Relaxed structures: Cmcm ScGe2(010) on P63/mmc C(0001)

6 cells of ScGe2(010) on 17 of C(0001), with [201] along [7-5-20]; the film is strained by +2.9% and −1.5% in the plane and −0.5% along its normal. The learned potential PET-MAD placed the film on the substrate, for up to three pairs of terminations. DFT then relaxed up to 6 Å on each side of the interface, with the rest of the substrate held and the rest of the film rigid, and the same atoms of each slab alone.

The strained slab of Cmcm ScGe2(010) alone (48 Ge and 24 Sc atoms), relaxed in r2SCAN+rVV10:
72
Lattice="-2.456 8.5078 0 -8.596 -6.3809 0 0 0 25.6" pbc="T T F"
Sc -6.017 -4.111 6.665
Sc -1.719 -0.921 6.665
Sc -5.403 -0.212 6.665
Sc -9.087 0.497 6.665
Sc -1.105 2.979 6.665
Sc -4.789 3.688 6.665
Ge -8.166 -5.706 6.903
Ge -3.868 -2.516 6.903
Ge -7.552 -1.807 6.903
Ge -3.254 1.383 6.903
Ge -6.938 2.092 6.903
Ge -2.64 5.283 6.903
Ge -5.71 -2.162 8.754
Ge -9.394 -1.453 8.754
Ge -1.412 1.029 8.754
Ge -5.096 1.738 8.754
Ge -8.78 2.447 8.754
Ge -4.482 5.637 8.754
Sc -7.859 -3.757 9.386
Sc -3.561 -0.566 9.386
Sc -7.245 0.143 9.386
Sc -2.947 3.333 9.386
Sc -6.63 4.042 9.386
Sc -2.333 7.232 9.386
Ge -8.164 -5.706 11.539
Ge -3.866 -2.516 11.539
Ge -7.55 -1.807 11.539
Ge -3.252 1.384 11.539
Ge -6.936 2.093 11.539
Ge -2.638 5.283 11.539
Ge -6.015 -4.113 11.577
Ge -1.717 -0.922 11.577
Ge -5.401 -0.213 11.577
Ge -9.085 0.496 11.577
Ge -1.103 2.977 11.577
Ge -4.787 3.686 11.577
Sc -5.711 -2.162 13.76
Sc -9.395 -1.453 13.76
Sc -1.413 1.029 13.76
Sc -5.097 1.738 13.76
Sc -8.781 2.447 13.76
Sc -4.483 5.637 13.76
Ge -7.86 -3.757 14.428
Ge -3.562 -0.566 14.428
Ge -7.246 0.143 14.428
Ge -2.948 3.333 14.428
Ge -6.632 4.042 14.428
Ge -2.334 7.233 14.428
Ge -6.017 -4.112 16.161
Ge -1.719 -0.922 16.161
Ge -5.403 -0.213 16.161
Ge -9.087 0.496 16.161
Ge -1.105 2.977 16.161
Ge -4.789 3.686 16.161
Sc -8.168 -5.708 16.704
Sc -3.87 -2.517 16.704
Sc -7.554 -1.808 16.704
Sc -3.256 1.382 16.704
Sc -6.94 2.091 16.704
Sc -2.642 5.282 16.704
Ge -7.855 -3.749 18.963
Ge -5.713 -2.159 18.973
Ge -9.397 -1.45 18.973
Ge -3.557 -0.559 18.963
Ge -7.241 0.15 18.963
Ge -1.415 1.032 18.973
Ge -5.099 1.741 18.973
Ge -8.783 2.45 18.973
Ge -2.943 3.341 18.963
Ge -6.627 4.05 18.963
Ge -4.485 5.64 18.973
Ge -2.329 7.24 18.963

The interface (136 C, 48 Ge and 24 Sc atoms), relaxed in r2SCAN+rVV10:
208
Lattice="-2.456 8.5078 0 -8.596 -6.3809 0 0 0 40.32" pbc="T T F"
C -8.615 -4.967 6.968
C -7.387 -4.259 6.968
C -7.387 -2.84 6.968
C -4.931 -2.84 6.968
C -8.615 -2.132 6.968
C -6.159 -2.132 6.968
C -3.703 -2.132 6.968
C -8.615 -0.713 6.968
C -6.159 -0.713 6.968
C -3.703 -0.713 6.968
C -1.247 -0.713 6.968
C -9.843 -0.005 6.968
C -7.387 -0.005 6.968
C -4.931 -0.005 6.968
C -2.475 -0.005 6.968
C -0.019 -0.005 6.968
C -9.843 1.413 6.968
C -7.387 1.413 6.968
C -4.931 1.413 6.968
C -2.475 1.413 6.968
C -8.615 2.122 6.968
C -6.159 2.122 6.968
C -3.703 2.122 6.968
C -1.247 2.122 6.968
C -8.615 3.54 6.968
C -6.159 3.54 6.968
C -3.703 3.54 6.968
C -1.247 3.541 6.968
C -7.387 4.249 6.968
C -4.931 4.249 6.968
C -2.475 4.249 6.968
C -4.931 5.667 6.968
C -2.475 5.667 6.968
C -3.703 6.376 6.968
C -7.374 -4.256 10.472
C -8.602 -3.547 10.472
C -6.146 -3.547 10.472
C -8.602 -2.129 10.472
C -6.146 -2.129 10.472
C -3.69 -2.129 10.472
C -9.83 -1.42 10.472
C -7.374 -1.42 10.472
C -4.918 -1.42 10.472
C -2.462 -1.42 10.472
C -9.83 -0.002 10.472
C -7.374 -0.002 10.472
C -4.918 -0.002 10.472
C -2.462 -0.002 10.472
C -0.006 -0.002 10.472
C -8.602 0.707 10.472
C -6.146 0.707 10.472
C -3.69 0.707 10.472
C -1.234 0.707 10.472
C -8.602 2.125 10.472
C -6.146 2.125 10.472
C -3.69 2.125 10.472
C -1.234 2.125 10.472
C -9.83 2.834 10.472
C -7.374 2.834 10.472
C -4.918 2.834 10.472
C -2.462 2.834 10.472
C -7.374 4.252 10.472
C -4.918 4.252 10.472
C -2.462 4.252 10.472
C -6.146 4.961 10.472
C -3.69 4.961 10.472
C -3.69 6.379 10.472
C -2.462 7.088 10.472
C -8.611 -6.325 13.845
C -8.608 -4.908 13.845
C -7.383 -4.199 13.844
C -7.379 -2.781 13.841
C -4.927 -2.784 13.844
C -8.611 -2.071 13.845
C -6.155 -2.07 13.844
C -3.7 -2.076 13.844
C -8.606 -0.653 13.847
C -6.15 -0.652 13.843
C -3.695 -0.657 13.846
C -1.241 -0.651 13.846
C -9.839 0.053 13.846
C -7.381 0.058 13.843
C -4.924 0.055 13.843
C -2.473 0.057 13.847
C -9.836 1.471 13.846
C -7.379 1.475 13.843
C -4.924 1.472 13.842
C -2.468 1.473 13.848
C -8.611 2.181 13.844
C -6.154 2.184 13.841
C -3.699 2.182 13.843
C -1.243 2.183 13.848
C -8.607 3.6 13.844
C -6.151 3.602 13.842
C -3.695 3.6 13.845
C -7.383 4.308 13.841
C -4.926 4.312 13.845
C -2.471 4.31 13.847
C -4.922 5.728 13.845
C -2.469 5.727 13.845
C -3.699 6.439 13.845
C -1.241 3.6 13.85
C -7.306 -4.267 17.194
C -8.536 -3.556 17.207
C -6.084 -3.553 17.194
C -8.535 -2.138 17.21
C -6.078 -2.135 17.201
C -3.622 -2.138 17.204
C -9.767 -1.431 17.21
C -7.311 -1.428 17.209
C -4.852 -1.429 17.202
C -2.398 -1.428 17.212
C -9.765 -0.014 17.211
C -7.306 -0.01 17.209
C -4.851 -0.012 17.197
C -2.392 -0.01 17.22
C -8.54 0.696 17.206
C -6.081 0.699 17.199
C -3.626 0.697 17.21
C -1.168 0.699 17.219
C -10.991 2.112 17.213
C -8.534 2.113 17.191
C -6.081 2.117 17.186
C -3.626 2.115 17.211
C -1.164 2.116 17.22
C -9.767 2.823 17.196
C -7.312 2.827 17.188
C -4.857 2.826 17.194
C -2.4 2.82 17.22
C -7.308 4.244 17.191
C -4.852 4.243 17.203
C -2.393 4.238 17.219
C -3.624 4.949 17.215
C -6.083 4.954 17.202
C -3.624 6.366 17.218
C -2.4 7.075 17.214
Ge -9.27 -0.351 20.707
Ge -6.801 1.72 20.667
Ge -7.399 -2.929 20.76
Ge -5.115 -1.195 20.804
Ge -4.757 3.164 20.818
Ge -8.549 3.476 20.762
Ge -5.884 5.535 20.808
Ge -1.745 -1.159 20.899
Ge -3.331 0.764 21.023
Ge -10.426 1.762 20.98
Ge -1.097 2.298 20.988
Ge -2.475 4.359 21.06
Sc -7.224 -0.641 22.709
Sc -7.853 -4.592 23.127
Sc -6.637 3.343 23.1
Sc -3.55 -1.297 23.247
Sc -2.986 2.558 23.198
Sc -2.365 6.446 23.189
Ge -9.373 -2.228 23.725
Ge -5.146 0.976 23.747
Ge -5.73 -2.891 23.756
Ge -1.413 0.25 23.78
Ge -8.758 1.652 23.758
Ge -4.493 4.876 23.773
Ge -7.555 -2.569 25.478
Ge -3.257 0.621 25.478
Ge -6.941 1.33 25.478
Ge -10.625 2.039 25.478
Ge -2.643 4.521 25.478
Ge -6.327 5.23 25.478
Sc -5.406 -0.973 26.148
Sc -9.09 -0.264 26.148
Sc -1.108 2.218 26.148
Sc -4.792 2.927 26.148
Sc -8.476 3.636 26.148
Sc -4.178 6.826 26.148
Ge -5.71 -2.923 28.33
Ge -9.394 -2.214 28.33
Ge -1.412 0.267 28.33
Ge -5.096 0.976 28.33
Ge -8.78 1.685 28.33
Ge -4.482 4.876 28.33
Ge -7.86 -4.52 28.369
Ge -3.562 -1.33 28.369
Ge -7.246 -0.621 28.369
Ge -2.948 2.57 28.369
Ge -6.632 3.279 28.369
Ge -2.334 6.469 28.369
Sc -7.558 -2.576 30.509
Sc -3.26 0.615 30.509
Sc -6.944 1.324 30.509
Sc -10.628 2.033 30.509
Sc -2.646 4.514 30.509
Sc -6.33 5.223 30.509
Ge -5.409 -0.979 31.266
Ge -9.093 -0.27 31.266
Ge -1.111 2.212 31.266
Ge -4.795 2.921 31.266
Ge -8.479 3.63 31.266
Ge -4.181 6.82 31.266
Ge -7.868 -4.521 33.103
Ge -3.57 -1.33 33.103
Ge -7.254 -0.621 33.103
Ge -2.956 2.569 33.103
Ge -6.64 3.278 33.103
Ge -2.342 6.468 33.103
Sc -5.719 -2.925 33.281
Sc -9.403 -2.216 33.281
Sc -1.421 0.265 33.281
Sc -5.105 0.974 33.281
Sc -8.789 1.683 33.281
Sc -4.491 4.874 33.281

The strained slab of Cmcm ScGe2(010) alone (48 Ge and 24 Sc atoms), relaxed in r2SCAN+rVV10:
72
Lattice="-2.456 8.5078 0 -8.596 -6.3809 0 0 0 25.6" pbc="T T F"
Ge -7.563 -2.942 6.308
Ge -5.109 -0.791 6.276
Ge -6.953 1.712 6.393
Ge -8.289 3.8 6.421
Ge -9.282 0.014 6.51
Ge -1.045 2.063 6.491
Ge -2.368 8.173 6.553
Ge -4.012 -2.919 6.681
Ge -4.69 2.888 6.699
Ge -2.464 4.448 6.733
Ge -4.066 6.369 6.654
Ge -3.291 0.837 6.767
Sc -7.157 -0.561 8.367
Sc -7.771 -4.542 8.772
Sc -6.563 3.39 8.802
Sc -3.461 -1.246 8.869
Sc -2.822 2.629 8.899
Sc -2.26 6.485 8.962
Ge -9.258 -2.166 9.43
Ge -5.038 1.039 9.413
Ge -8.678 1.69 9.443
Ge -5.651 -2.853 9.454
Ge -1.321 0.309 9.467
Ge -4.408 4.939 9.461
Ge -7.472 -2.53 11.168
Ge -3.174 0.661 11.168
Ge -6.858 1.37 11.168
Ge -10.542 2.079 11.168
Ge -2.56 4.56 11.168
Ge -6.244 5.269 11.168
Sc -5.323 -0.933 11.837
Sc -9.007 -0.224 11.837
Sc -1.025 2.257 11.837
Sc -4.709 2.966 11.837
Sc -8.393 3.675 11.837
Sc -4.095 6.866 11.837
Ge -5.627 -2.884 14.02
Ge -9.311 -2.175 14.02
Ge -1.329 0.307 14.02
Ge -5.013 1.016 14.02
Ge -8.697 1.725 14.02
Ge -4.399 4.915 14.02
Ge -7.776 -4.481 14.059
Ge -3.478 -1.29 14.059
Ge -7.162 -0.581 14.059
Ge -2.864 2.609 14.059
Ge -6.548 3.318 14.059
Ge -2.25 6.508 14.059
Sc -7.475 -2.536 16.199
Sc -3.177 0.654 16.199
Sc -6.861 1.363 16.199
Sc -10.545 2.072 16.199
Sc -2.563 4.553 16.199
Sc -6.247 5.262 16.199
Ge -5.326 -0.939 16.956
Ge -9.009 -0.23 16.956
Ge -1.028 2.251 16.956
Ge -4.712 2.96 16.956
Ge -8.396 3.669 16.956
Ge -4.098 6.86 16.956
Ge -7.784 -4.481 18.793
Ge -3.486 -1.291 18.793
Ge -7.17 -0.582 18.793
Ge -2.872 2.608 18.793
Ge -6.556 3.317 18.793
Ge -2.258 6.508 18.793
Sc -5.636 -2.886 18.97
Sc -9.32 -2.177 18.97
Sc -1.338 0.305 18.97
Sc -5.022 1.014 18.97
Sc -8.706 1.723 18.97
Sc -4.408 4.913 18.97
